Relaxed structures: Mg5NiZn4

Films of Mg5NiZn4 with (110) faces were cut to different thicknesses. Each has the bulk's composition, and bare surfaces. Indices refer to the conventional cell of the ordered crystal (P4/mmm). The in-plane lattice was held at the bulk's, and all atoms relaxed.

Mg5NiZn4 (P4/mmm), relaxed in PBEsol (Quantum ESPRESSO):
{"group": "P4/mmm", "cell": {"a": 3.169, "c": 16.251}, "sites": [["Mg", "1a", 0, 0, 0], ["Mg", "2g", 0, 0, 0.2071], ["Mg", "2g", 0, 0, 0.4133], ["Ni", "1d", 0.5, 0.5, 0.5], ["Zn", "2h", 0.5, 0.5, 0.1031], ["Zn", "2h", 0.5, 0.5, 0.3129]]}

The (110) surface of Mg5NiZn4 (P4/mmm), 4.5 Å film, relaxed in r2SCAN (VASP) (doubtful: the cells may differ in a second way, such as a distortion that only some of them made, so their differences needn't come from the stated change):
20
Lattice="16.2908 0 0 0 4.4913 0 0 0 15.2456" pbc="T T F"
Mg 0 2.246 5.85
Mg 6.745 2.246 6.127
Mg 9.545 2.246 6.127
Mg 3.309 2.246 6.484
Mg 12.982 2.246 6.484
Zn 1.336 0 6.793
Zn 5.325 0 6.802
Zn 10.966 0 6.802
Zn 14.955 0 6.793
Ni 8.145 0 6.923
Ni 8.145 2.246 8.323
Zn 5.325 2.246 8.444
Zn 10.966 2.246 8.444
Zn 1.336 2.246 8.453
Zn 14.955 2.246 8.453
Mg 3.309 0 8.762
Mg 12.982 0 8.762
Mg 6.745 0 9.119
Mg 9.545 0 9.119
Mg 0 0 9.396

The (110) surface of Mg5NiZn4 (P4/mmm), 4.5 Å film, relaxed in PBEsol (Quantum ESPRESSO) (doubtful: the cells may differ in a second way, such as a distortion that only some of them made, so their differences needn't come from the stated change):
20
Lattice="16.2456 0 0 0 4.4831 0 0 0 15.2456" pbc="T T F"
Mg 0 2.242 5.824
Mg 6.729 2.242 6.105
Mg 9.516 2.242 6.105
Mg 3.306 2.242 6.472
Mg 12.94 2.242 6.472
Zn 1.332 0 6.805
Zn 5.324 0 6.814
Zn 10.922 0 6.814
Zn 14.913 0 6.805
Ni 8.123 0 6.933
Ni 8.123 2.242 8.313
Zn 1.332 2.242 8.44
Zn 5.324 2.242 8.432
Zn 10.922 2.242 8.432
Zn 14.913 2.242 8.44
Mg 3.306 0 8.774
Mg 12.94 0 8.774
Mg 6.729 0 9.141
Mg 9.516 0 9.141
Mg 0 0 9.422

The (110) surface of Mg5NiZn4 (P4/mmm), 6.7 Å film, relaxed in r2SCAN (VASP) (doubtful: the cells may differ in a second way, such as a distortion that only some of them made, so their differences needn't come from the stated change):
30
Lattice="16.2908 0 0 0 4.4913 0 0 0 17.4912" pbc="T T F"
Mg 0 2.246 6.353
Mg 3.371 2.246 6.407
Mg 6.716 2.246 6.442
Mg 9.575 2.246 6.442
Mg 12.92 2.246 6.407
Zn 1.684 0 6.538
Zn 5.185 0 6.468
Zn 11.105 0 6.468
Zn 14.607 0 6.538
Ni 8.145 0 6.693
Mg 0 0 8.746
Mg 3.397 0 8.746
Mg 6.715 0 8.746
Mg 9.576 0 8.746
Mg 12.893 0 8.746
Zn 1.644 2.246 8.746
Zn 5.113 2.246 8.746
Ni 8.145 2.246 8.746
Zn 11.178 2.246 8.746
Zn 14.646 2.246 8.746
Ni 8.145 0 10.799
Zn 1.684 0 10.953
Zn 5.185 0 11.024
Zn 11.105 0 11.024
Zn 14.607 0 10.953
Mg 6.716 2.246 11.049
Mg 9.575 2.246 11.049
Mg 0 2.246 11.139
Mg 3.371 2.246 11.084
Mg 12.92 2.246 11.084

The (110) surface of Mg5NiZn4 (P4/mmm), 6.7 Å film, relaxed in PBEsol (Quantum ESPRESSO) (doubtful: the cells may differ in a second way, such as a distortion that only some of them made, so their differences needn't come from the stated change):
30
Lattice="16.2456 0 0 0 4.4831 0 0 0 17.4912" pbc="T T F"
Mg 0 2.242 6.367
Mg 3.38 2.242 6.391
Mg 6.704 2.242 6.433
Mg 9.542 2.242 6.433
Mg 12.866 2.242 6.391
Zn 5.185 0 6.457
Zn 11.06 0 6.457
Zn 1.698 0 6.554
Zn 14.548 0 6.554
Ni 8.123 0 6.697
Mg 0 0 8.746
Mg 3.412 0 8.746
Mg 6.693 0 8.746
Mg 9.553 0 8.746
Mg 12.833 0 8.746
Zn 1.672 2.242 8.746
Zn 5.098 2.242 8.746
Ni 8.123 2.242 8.746
Zn 11.148 2.242 8.746
Zn 14.574 2.242 8.746
Ni 8.123 0 10.794
Zn 1.698 0 10.938
Zn 14.548 0 10.938
Zn 5.185 0 11.034
Zn 11.06 0 11.034
Mg 0 2.242 11.125
Mg 3.38 2.242 11.1
Mg 6.704 2.242 11.058
Mg 9.542 2.242 11.058
Mg 12.866 2.242 11.1

The (110) surface of Mg5NiZn4 (P4/mmm), 9.0 Å film, relaxed in r2SCAN (VASP) (doubtful: two programs disagree under PBEsol):
40
Lattice="16.2908 0 0 0 4.4913 0 0 0 19.7369" pbc="T T F"
Mg 0 2.246 6.2
Mg 6.725 2.246 6.232
Mg 9.566 2.246 6.232
Mg 3.404 2.246 6.281
Mg 12.886 2.246 6.281
Zn 1.635 0 6.629
Zn 5.247 0 6.605
Zn 11.044 0 6.605
Zn 14.656 0 6.629
Ni 8.145 0 6.762
Zn 1.678 2.246 8.49
Zn 5.161 2.246 8.473
Ni 8.145 2.246 8.492
Zn 11.13 2.246 8.473
Zn 14.613 2.246 8.49
Mg 3.417 0 8.8
Mg 12.874 0 8.8
Mg 0 0 8.856
Mg 6.737 0 8.898
Mg 9.554 0 8.898
Mg 6.737 2.246 10.839
Mg 9.554 2.246 10.839
Mg 0 2.246 10.881
Mg 3.417 2.246 10.937
Mg 12.874 2.246 10.937
Zn 1.678 0 11.247
Ni 8.145 0 11.245
Zn 14.613 0 11.247
Zn 5.161 0 11.264
Zn 11.13 0 11.264
Ni 8.145 2.246 12.975
Zn 1.635 2.246 13.108
Zn 5.247 2.246 13.132
Zn 11.044 2.246 13.132
Zn 14.656 2.246 13.108
Mg 0 0 13.537
Mg 3.404 0 13.456
Mg 6.725 0 13.505
Mg 9.566 0 13.505
Mg 12.886 0 13.456

The (110) surface of Mg5NiZn4 (P4/mmm), 9.0 Å film, relaxed in PBEsol (Quantum ESPRESSO) (doubtful: two programs disagree under PBEsol):
40
Lattice="16.2456 0 0 0 4.4831 0 0 0 19.7369" pbc="T T F"
Mg 6.718 2.242 6.103
Mg 9.528 2.242 6.103
Mg 0 2.242 6.252
Mg 3.417 2.242 6.277
Mg 12.829 2.242 6.277
Zn 5.301 0 6.617
Zn 10.944 0 6.617
Zn 1.667 0 6.652
Zn 14.578 0 6.652
Ni 8.123 0 6.753
Zn 5.238 2.242 8.4
Ni 8.123 2.242 8.372
Zn 11.007 2.242 8.4
Zn 1.721 2.242 8.537
Zn 14.524 2.242 8.537
Mg 3.482 0 8.806
Mg 12.764 0 8.806
Mg 0 0 8.85
Mg 6.741 0 8.931
Mg 9.504 0 8.931
Mg 6.741 2.242 10.806
Mg 9.504 2.242 10.806
Mg 0 2.242 10.887
Mg 3.482 2.242 10.931
Mg 12.764 2.242 10.931
Zn 1.721 0 11.199
Zn 14.524 0 11.199
Zn 5.238 0 11.337
Zn 11.007 0 11.337
Ni 8.123 0 11.365
Ni 8.123 2.242 12.984
Zn 1.667 2.242 13.085
Zn 5.301 2.242 13.119
Zn 10.944 2.242 13.119
Zn 14.578 2.242 13.085
Mg 0 0 13.485
Mg 3.417 0 13.46
Mg 12.829 0 13.46
Mg 6.718 0 13.634
Mg 9.528 0 13.634
